Relaxed structures: CaNi3O4

In CaNi3O4, one O atom in 16 was replaced by P or S. All runs used one cell of 32 atoms, in which the atoms and the lattice relaxed.

P substituting for O in CaNi3O4 (Pm-3n), 1 in 16, spin-polarized, relaxed in r2SCAN:
{"group": "R32", "cell": {"a": 7.692, "c": 19.174}, "sites": [["Ca", "6c", 0, 0, 0.1369], ["Ca", "6c", 0, 0, 0.3762], ["Ni", "9d", 0, 0.2679, 0], ["Ni", "9e", 0, 0.2492, 0.5], ["Ni", "18f", 0.0077, 0.7491, 0.7488], ["O", "3b", 0, 0, 0.5], ["O", "6c", 0, 0, 0.2539], ["O", "9d", 0, 0.5186, 0], ["O", "9e", 0, 0.5001, 0.5], ["O", "18f", 0.0022, 0.4957, 0.2485], ["P", "3a", 0, 0, 0]]}

P substituting for O in CaNi3O4 (Pm-3n), 1 in 16, spin-polarized, relaxed in PBEsol (doubtful):
{"group": "R32", "cell": {"a": 7.652, "c": 19.086}, "sites": [["Ca", "6c", 0, 0, 0.1371], ["Ca", "6c", 0, 0, 0.3763], ["Ni", "9d", 0, 0.2674, 0], ["Ni", "9e", 0, 0.2495, 0.5], ["Ni", "18f", 0.0082, 0.7497, 0.7488], ["O", "3b", 0, 0, 0.5], ["O", "6c", 0, 0, 0.254], ["O", "9d", 0, 0.5184, 0], ["O", "9e", 0, 0.5003, 0.5], ["O", "18f", 0.0009, 0.4958, 0.2483], ["P", "3a", 0, 0, 0]]}

S substituting for O in CaNi3O4 (Pm-3n), 1 in 16, relaxed in r2SCAN:
{"group": "R32", "cell": {"a": 7.693, "c": 19.112}, "sites": [["Ca", "6c", 0, 0, 0.1342], ["Ca", "6c", 0, 0, 0.376], ["Ni", "9d", 0, 0.2702, 0], ["Ni", "9e", 0, 0.2487, 0.5], ["Ni", "18f", 0.005, 0.7485, 0.7494], ["O", "3b", 0, 0, 0.5], ["O", "6c", 0, 0, 0.2532], ["O", "9d", 0, 0.5165, 0], ["O", "9e", 0, 0.5009, 0.5], ["O", "18f", 0.0049, 0.4968, 0.2486], ["S", "3a", 0, 0, 0]]}

S substituting for O in CaNi3O4 (Pm-3n), 1 in 16, relaxed in PBEsol:
{"group": "R32", "cell": {"a": 7.66, "c": 19.0}, "sites": [["Ca", "6c", 0, 0, 0.1343], ["Ca", "6c", 0, 0, 0.3761], ["Ni", "9d", 0, 0.2698, 0], ["Ni", "9e", 0, 0.2488, 0.5], ["Ni", "18f", 0.0058, 0.7492, 0.7493], ["O", "3b", 0, 0, 0.5], ["O", "6c", 0, 0, 0.2534], ["O", "9d", 0, 0.516, 0], ["O", "9e", 0, 0.5004, 0.5], ["O", "18f", 0.0041, 0.497, 0.2486], ["S", "3a", 0, 0, 0]]}
